Relaxed surfaces of Fe2P (P-62m)

Miller indices refer to the conventional cell with roughly a = 5.9 Å, c = 3.5 Å. A slab's termination, or an adsorbate's site, needn't be the most stable one. Unless it was free, the lattice is the bulk crystal's, which may come from another functional.

A (11-21) slab with N added as an adsorbate (Fe24NP12, net moment 39.2 μB), relaxed in RPBE with the first 18 atoms held:
37
Lattice="6.7899 0 0 -0.765 6.7466 0 0 0 21.9474" pbc="T T F"
P 0.814 0.911 5.675
Fe 2.271 2.543 5.995
Fe 5.508 0.491 6.382
Fe 4.119 4.612 6.435
Fe -0.133 5.528 6.382
Fe 2.943 0.252 6.785
P 4.355 2.332 6.768
Fe -0.082 2.953 6.785
P 1.827 4.59 6.768
Fe 0.76 0.851 8.083
P 5.26 5.89 8.051
Fe 2.476 2.772 8.455
Fe 5.031 3.678 8.592
Fe 3.087 5.413 8.592
Fe 4.994 1.101 8.964
Fe 0.531 5.086 8.964
P 2.63 0.411 9.166
P 0.112 2.659 9.166
Fe 5.044 5.648 10.28
P 3.537 3.96 10.369
Fe 0.761 0.853 10.711
Fe 3.271 1.741 10.813
Fe 1.361 3.446 10.813
Fe 5.546 3.143 11.185
Fe 2.498 5.865 11.185
P 5.204 0.721 11.337
P 0.13 5.252 11.337
P 1.73 1.938 12.594
Fe 3.247 3.636 12.637
Fe 4.977 5.574 12.948
Fe 3.759 0.975 13.128
Fe 6.367 1.364 13.098
Fe 0.545 3.845 13.128
Fe 0.638 6.48 13.098
P 5.166 3.139 13.555
P 2.537 5.486 13.555
N 5.938 6.65 14.062

A (11-21) slab with N added as an adsorbate (Fe24NP12, net moment 38.9 μB), relaxed in RPBE with the first 18 atoms held:
37
Lattice="6.7899 0 0 -0.765 6.7466 0 0 0 21.9474" pbc="T T F"
P 5.231 3.285 5.843
P 2.675 5.568 5.843
Fe 3.921 1.049 6.188
Fe 0.601 4.014 6.188
Fe 6.484 1.533 6.437
Fe 0.793 6.615 6.437
Fe 5.064 5.671 6.516
P 1.853 2.075 6.753
Fe 3.319 3.717 6.83
P 5.148 0.696 8.051
P 0.112 5.194 8.051
Fe 5.568 3.123 8.253
Fe 2.476 5.884 8.253
Fe 3.278 1.714 8.625
Fe 1.334 3.45 8.625
Fe 0.723 0.809 8.761
Fe 5.031 5.634 9.133
P 3.507 3.927 9.166
P 2.612 0.416 10.273
P 0.119 2.643 10.273
Fe 4.972 1.115 10.53
Fe 0.548 5.066 10.53
Fe 5.039 3.67 10.86
Fe 3.079 5.42 10.86
Fe 2.52 2.822 11.063
P 5.263 5.894 11.34
Fe 0.737 0.825 11.364
Fe 3.06 0.44 12.598
Fe 0.092 3.09 12.598
P 4.498 2.42 12.704
P 1.898 4.742 12.704
Fe 4.223 4.729 13.068
Fe 5.639 0.516 13.179
Fe -0.123 5.661 13.179
P 1.037 1.161 13.58
Fe 2.487 2.785 13.566
N 5.097 5.707 14.174

A (11-21) slab with N added as an adsorbate (Fe24NP12, net moment 40.2 μB), relaxed in RPBE with the first 18 atoms held:
37
Lattice="6.7899 0 0 -0.765 6.7466 0 0 0 21.9474" pbc="T T F"
P 5.231 3.285 5.843
P 2.675 5.568 5.843
Fe 3.921 1.049 6.188
Fe 0.601 4.014 6.188
Fe 6.484 1.533 6.437
Fe 0.793 6.615 6.437
Fe 5.064 5.671 6.516
P 1.853 2.075 6.753
Fe 3.319 3.717 6.83
P 5.148 0.696 8.051
P 0.112 5.194 8.051
Fe 5.568 3.123 8.253
Fe 2.476 5.884 8.253
Fe 3.278 1.714 8.625
Fe 1.334 3.45 8.625
Fe 0.723 0.809 8.761
Fe 5.031 5.634 9.133
P 3.507 3.927 9.166
P 2.597 0.437 10.259
P 0.121 2.697 10.291
Fe 5.039 1.09 10.454
Fe 0.606 5.127 10.512
Fe 5.026 3.639 10.852
Fe 3.144 5.49 10.94
Fe 2.453 2.895 11.008
P 5.399 5.827 11.319
Fe 0.763 0.925 11.438
P 4.245 2.268 12.54
Fe 2.899 0.271 12.66
P 1.876 4.661 12.68
Fe 5.398 0.424 12.913
Fe -0.313 2.96 12.991
Fe 4.261 4.563 13.123
Fe -0.116 5.516 13.154
Fe 2.201 2.568 13.395
P 0.732 0.923 13.781
N 5.795 4.311 14.093
